Relaxed surfaces of LaSSe (Pnma)

Miller indices refer to the conventional cell with roughly a = 8.4 Å, b = 16.8 Å, c = 4.2 Å. A slab's termination, or an adsorbate's site, needn't be the most stable one. Unless it was free, the lattice is the bulk crystal's, which may come from another functional.

A (201) slab (32 La, 32 S and 32 Se atoms), relaxed in r2SCAN:
96
Lattice="11.8653 0 0 0 16.8004 0 0 0 27.8975" pbc="T T F"
Se 3.485 12.6 7.779
Se 8.304 4.2 8.247
Se 5.798 12.6 8.252
Se 9.238 12.6 8.292
S 10.418 1.089 9.545
S 10.418 7.311 9.545
S 4.393 1.083 9.611
S 4.393 7.317 9.611
S 7.403 9.504 9.642
S 1.465 9.592 9.622
La 10.451 10.125 9.645
La 10.451 15.076 9.645
S 1.465 15.608 9.622
S 7.403 15.696 9.642
La 1.472 1.564 9.673
La 7.294 1.691 9.719
La 7.294 6.709 9.719
La 1.472 6.837 9.673
La 4.384 10.273 9.659
La 4.384 14.928 9.659
Se 0.171 4.2 10.493
Se 8.976 4.2 10.555
Se 2.629 4.2 10.688
Se 9.116 12.6 10.692
Se 0.239 12.6 10.818
Se 5.709 4.2 11.196
Se 2.648 12.6 11.158
Se 5.771 12.6 11.231
La 10.386 1.81 12.348
La 10.386 6.59 12.348
La 7.451 10.207 12.395
La 7.451 14.994 12.395
S 1.403 1.127 12.496
S 7.393 1.117 12.488
La 4.292 1.825 12.533
La 4.292 6.575 12.533
S 1.403 7.273 12.496
S 7.393 7.283 12.488
S 4.362 9.523 12.522
S 10.349 9.514 12.502
S 4.362 15.678 12.522
S 10.349 15.687 12.502
La 1.37 10.224 12.57
La 1.37 14.976 12.57
Se 6.06 4.2 13.631
Se 9.132 4.2 13.733
Se 6.058 12.6 13.738
Se 9.084 12.6 13.843
Se 11.555 4.2 14.054
Se 2.716 4.2 14.16
Se 11.507 12.6 14.164
Se 2.713 12.6 14.267
La 7.403 1.824 15.327
La 7.403 6.576 15.327
S 4.412 1.123 15.375
S 10.29 1.114 15.396
S 4.412 7.277 15.375
S 10.29 7.286 15.396
S 1.381 9.517 15.41
S 7.37 9.527 15.402
La 4.482 10.226 15.364
La 4.482 14.975 15.364
S 1.381 15.684 15.41
S 7.37 15.674 15.402
La 1.322 1.807 15.503
La 1.322 6.593 15.503
La 10.253 10.21 15.55
La 10.253 14.991 15.55
Se 3.003 4.2 16.667
Se 6.126 4.2 16.74
Se 3.064 12.6 16.702
Se 8.535 4.2 17.08
Se 11.523 4.2 17.206
Se 6.145 12.6 17.209
Se 11.663 12.6 17.342
Se 8.603 12.6 17.404
La 4.39 1.873 18.238
La 4.39 6.527 18.238
La 7.302 9.964 18.224
La 1.479 10.092 18.179
La 1.479 15.109 18.179
La 7.302 15.237 18.224
S 1.371 1.104 18.256
S 7.309 1.192 18.276
La 10.188 1.724 18.253
La 10.188 6.676 18.253
S 7.309 7.208 18.276
S 1.371 7.296 18.256
S 4.381 9.484 18.286
S 4.381 15.717 18.286
S 10.221 9.489 18.353
S 10.221 15.711 18.353
Se 2.976 4.2 19.646
Se 11.401 4.2 19.605
Se 0.47 12.6 19.651
Se 5.289 4.2 20.118

A (201) slab (32 La, 32 S and 32 Se atoms), relaxed in r2SCAN with the first 40 atoms held:
96
Lattice="11.8653 0 0 0 16.8004 0 0 0 27.243" pbc="T T F"
La 4.488 1.8 12.036
La 4.488 6.601 12.036
S 1.487 1.111 12.112
S 1.487 7.289 12.112
S 4.448 9.511 12.107
La 1.558 10.2 12.073
La 1.558 15.001 12.073
S 4.448 15.689 12.107
S 7.362 1.111 12.17
La 10.252 1.8 12.204
La 10.252 6.601 12.204
S 7.362 7.289 12.17
S 10.323 9.511 12.164
La 7.322 10.2 12.241
La 7.322 15.001 12.241
S 10.323 15.689 12.164
Se 0.163 4.2 13.323
Se 0.097 12.6 13.371
Se 3.231 12.6 13.425
Se 3.183 4.2 13.49
Se 5.599 4.2 13.818
Se 5.647 12.6 13.753
Se 8.732 4.2 13.872
Se 8.667 12.6 13.92
La 1.507 1.8 15.002
La 1.507 6.601 15.002
La 10.443 10.2 15.039
La 10.443 15.001 15.039
S 4.382 1.111 15.136
S 10.372 1.111 15.079
S 4.382 7.289 15.136
S 10.372 7.289 15.079
S 1.468 9.511 15.073
S 7.343 9.511 15.131
S 1.468 15.689 15.073
S 7.343 15.689 15.131
La 7.271 1.8 15.17
La 7.271 6.601 15.17
La 4.342 10.2 15.207
La 4.342 15.001 15.207
Se 0.676 4.2 7.539
Se 3.329 12.6 7.905
Se 3.003 4.2 7.969
Se 11.286 12.6 8.036
S 4.524 1.096 9.226
S 4.524 7.304 9.226
S 7.431 9.595 9.244
S 7.431 15.606 9.244
S 10.341 1.139 9.297
La 7.434 1.566 9.337
La 1.412 1.736 9.335
La 1.412 6.664 9.335
La 7.434 6.834 9.337
S 10.341 7.261 9.297
S 1.485 9.465 9.298
La 4.529 10.148 9.272
La 4.529 15.053 9.272
S 1.485 15.736 9.298
La 10.346 10.161 9.38
La 10.346 15.04 9.38
Se 6.174 4.2 10.195
Se 8.61 4.2 10.277
Se 3.147 12.6 10.299
Se 3.116 4.2 10.451
Se 6.179 12.6 10.467
Se 11.652 12.6 10.646
Se 8.597 12.6 10.712
Se 11.705 4.2 10.934
Se 8.99 12.6 16.309
Se 0.232 4.2 16.531
Se 9.042 4.2 16.597
Se 2.651 4.2 16.776
Se 5.713 12.6 16.792
Se 5.682 4.2 16.944
Se 0.22 12.6 16.966
Se 2.656 12.6 17.048
S 7.345 1.065 17.945
La 10.349 1.761 17.863
La 10.349 6.64 17.863
S 7.345 7.336 17.945
S 10.353 9.539 17.946
La 1.396 9.966 17.906
La 7.418 10.137 17.908
La 7.418 15.064 17.908
La 1.396 15.234 17.906
S 10.353 15.662 17.946
S 1.398 1.195 17.999
La 4.3 1.747 17.971
La 4.3 6.653 17.971
S 1.398 7.205 17.999
S 4.306 9.497 18.017
S 4.306 15.704 18.017
Se 9.408 4.2 19.207
Se 5.5 4.2 19.338
Se 5.826 12.6 19.274
Se 8.154 12.6 19.704

A (111) slab (24 La, 24 S and 24 Se atoms), relaxed in r2SCAN with the first 31 atoms held:
72
Lattice="9.3672 0 0 1.8875 17.2155 0 0 0 28.0022" pbc="T T F"
La 4.215 4.725 11.623
La 6.969 8.39 11.722
Se 2.362 10.82 11.858
S 9.791 13.971 11.922
S 4.2 7.548 12.336
Se 5.833 2.09 12.405
La 9.736 16.798 12.616
Se 3.438 1.991 12.849
S 1.393 5.173 12.771
La 6.969 13.076 12.77
La 1.448 8.027 13.348
S 6.984 15.934 13.327
Se 8.776 10.478 13.385
Se 0.521 1.817 13.627
La 7.848 4.268 13.664
S 4.2 13.577 13.684
S 7.903 7.122 14.241
Se 5.859 10.304 14.163
La 4.215 16.435 14.242
La 1.448 12.712 14.396
Se 3.463 10.205 14.607
S 5.096 4.747 14.675
S 10.76 15.54 15.09
Se 6.935 1.475 15.154
La 2.328 3.905 15.29
La 5.081 7.57 15.389
Se 9.841 10 15.525
S 7.903 13.151 15.589
S 2.313 6.728 16.003
Se 3.946 1.27 16.072
La 7.848 15.978 16.283
Se 1.138 2.858 7.855
S 2.123 14.804 8.413
La 0.247 0.279 9.17
S 3.08 5.945 9.298
La 8.959 13.906 9.329
Se 1.573 11.337 9.536
Se 2.502 2.398 9.785
S 8.823 16.781 9.77
La 2.985 8.61 9.908
La 9.853 5.039 10.107
S 6.173 14.359 10.138
Se 7.679 11.054 10.154
Se 5.313 10.883 10.616
S 9.742 7.868 10.651
La 3.428 13.52 10.674
La 6.169 17.112 10.803
S 7.014 5.529 11.054
S 3.306 16.326 11.45
Se 8.803 2.294 11.462
Se 1.551 1.191 16.444
S 8.872 4.371 16.397
La 4.996 12.337 16.357
S 5.051 15.15 16.8
La 5.908 3.585 17.135
Se 6.888 9.873 17.211
S 2.351 12.862 17.159
La 8.808 7.25 17.279
Se 7.77 1.071 17.548
S 5.989 6.325 17.819
La 9.154 11.937 17.936
La 2.244 15.71 17.919
Se 3.993 9.534 17.953
S 3.285 3.937 18.134
Se 1.615 9.409 18.482
S 9.021 14.683 18.543
La 3.136 6.73 18.727
La 0.642 3.077 18.802
Se 7.851 9.493 19.341
S 9.953 5.814 19.489
Se 1.789 0.433 19.898
Se 8.832 0.62 20.253

A (121) slab (24 La, 24 S and 24 Se atoms), relaxed in r2SCAN with the first 28 atoms held:
72
Lattice="9.3672 0 0 3.7751 18.4045 0 0 0 26.8372" pbc="T T F"
La 1.448 5.706 11.463
La 6.969 10.769 11.902
Se 10.71 17.33 11.927
Se 8.776 8.101 11.987
S 5.096 2.227 12.11
S 7.903 4.641 12.157
La 2.328 1.279 12.544
La 9.736 14.447 12.493
Se 5.859 7.775 12.716
Se 7.721 16.946 12.786
S 4.2 11.077 12.898
S 6.984 13.458 13.018
Se 3.463 7.59 13.131
Se 5.326 16.76 13.201
La 5.081 4.852 13.372
La 10.815 10.088 13.423
S 8.873 1.49 13.759
S 2.313 3.904 13.806
Se 11.775 16.435 13.929
Se 9.841 7.205 13.989
La 4.215 13.767 14.014
La 5.961 0.425 14.453
S 7.903 10.28 14.68
S 10.76 12.721 14.666
La 8.928 4.172 14.893
La 5.081 9.234 15.332
Se 6.888 6.567 15.417
Se 8.823 15.796 15.357
S 11.488 13.439 7.991
Se 8.942 0.221 8.294
Se 11.019 9.876 8.355
La 9.024 12.245 8.734
S 6.807 3.846 8.854
Se 5.8 0.106 9.137
Se 7.747 9.247 9.237
La 11.424 15.954 9.201
La 4.261 2.77 9.441
Se 5.319 9.092 9.598
S 6.214 12.597 9.583
Se 7.196 18.272 9.631
S 8.865 14.893 9.812
La 3.449 11.672 9.924
La 6.686 6.38 10.07
Se 2.418 8.801 10.35
Se 4.309 17.828 10.31
S 1.42 3.044 10.412
S 4.131 5.358 10.597
La 7.975 2.009 10.74
La 6.195 15.225 10.665
S 3.3 14.275 11.298
S 9.798 11.78 11.357
S 3.211 0.654 15.535
S 6.004 3.129 15.547
La 4.139 18.093 15.852
La 7.761 12.831 15.993
S 2.376 9.584 16.183
S 5.037 11.919 16.373
Se 3.958 6.172 16.471
Se 5.863 15.481 16.55
La 3.099 3.303 16.715
La 9.189 8.53 16.692
Se 1.609 5.947 16.997
Se 3.499 15.221 16.973
S 10.785 18.379 17.095
S 9.735 2.324 17.165
La 11.602 12.216 17.21
Se 7.778 5.701 17.514
Se 9.574 14.846 17.537
La 8.138 17.577 17.689
S 9.092 11.093 17.922
La 7.012 2.583 18.025
S 4.435 1.79 18.818

A (221) slab (32 La, 32 S and 32 Se atoms), relaxed in r2SCAN with the first 48 atoms held:
96
Lattice="11.8653 0 0 -5.9048 17.8171 0 0 0 29.1528" pbc="T T F"
La 1.507 3.295 12.482
La 1.558 12.191 12.517
La 7.271 3.239 12.64
La 7.322 12.135 12.675
S 4.382 3.899 12.837
S 10.372 3.919 12.783
S -1.542 12.81 12.832
S 4.448 12.829 12.778
Se 9.048 0.603 12.897
Se 0.097 9.495 12.942
Se 3.231 9.477 12.993
Se 0.202 0.547 13.054
Se 5.647 9.368 13.302
Se 2.618 0.438 13.363
Se 5.752 0.42 13.414
S 1.468 6.016 13.518
Se 8.667 9.313 13.459
S 1.487 14.923 13.523
S 7.343 5.997 13.573
S -4.504 14.904 13.577
La -1.422 6.676 13.715
La 4.488 15.597 13.681
La -1.614 15.541 13.839
La 4.342 6.621 13.874
La 10.392 2.307 15.279
La -1.422 11.204 15.314
La 4.291 2.251 15.437
La 4.342 11.148 15.472
S 1.401 2.912 15.634
S 7.392 2.931 15.58
S 1.468 11.841 15.575
S 7.343 11.822 15.629
Se 8.983 8.508 15.739
Se 0.163 17.432 15.694
Se 0.251 8.49 15.79
Se 3.183 17.377 15.851
Se 2.667 8.381 16.099
Se -3.133 17.25 16.211
Se 5.599 17.268 16.16
S -1.513 5.028 16.315
Se 5.686 8.325 16.256
S -1.493 13.935 16.32
S 4.362 5.009 16.37
S 4.382 13.916 16.375
La 7.463 5.689 16.512
La 1.507 14.61 16.478
La -4.594 14.554 16.636
La 1.362 5.633 16.671
Se -0.494 2.487 7.847
Se 0.131 1.613 9.951
La 10.315 4.21 9.968
La 4.433 4.256 10.022
Se 6.154 10.62 10.008
La 4.623 13.384 10.034
S 1.582 13.721 10.042
Se 3.05 1.548 10.098
S 1.547 4.919 10.079
S 7.342 4.865 10.108
La -1.551 13.146 10.124
S -4.379 13.897 10.081
Se -3.342 10.475 10.244
Se 5.549 1.436 10.41
Se 0.064 10.333 10.613
Se 8.698 1.393 10.653
S 4.534 15.94 10.821
S -1.537 6.949 10.873
S 4.437 6.954 10.892
S -1.477 15.802 10.925
La -4.368 16.674 10.933
La 1.537 7.503 11.074
La 7.341 7.564 11.13
La 1.36 16.551 11.118
La 7.393 1.364 18.023
La 7.469 10.194 18.035
La 1.332 1.425 18.079
La 1.332 10.071 18.22
S -1.559 10.943 18.228
S 4.406 1.979 18.28
S 10.297 1.974 18.261
S 4.295 10.805 18.332
Se 6.037 7.535 18.5
Se -3.1 16.412 18.54
Se 9.186 7.492 18.743
Se 0.306 16.27 18.909
S 7.392 4.063 19.045
La -1.485 13.599 19.029
S 1.322 4.008 19.074
La 10.301 4.671 19.131
Se -0.181 7.38 19.054
S 1.343 12.848 19.072
S 7.248 13.024 19.111
La 4.207 13.361 19.119
Se 2.676 16.125 19.145
La 4.419 4.718 19.184
Se 2.738 7.314 19.202
Se 3.363 6.441 21.306
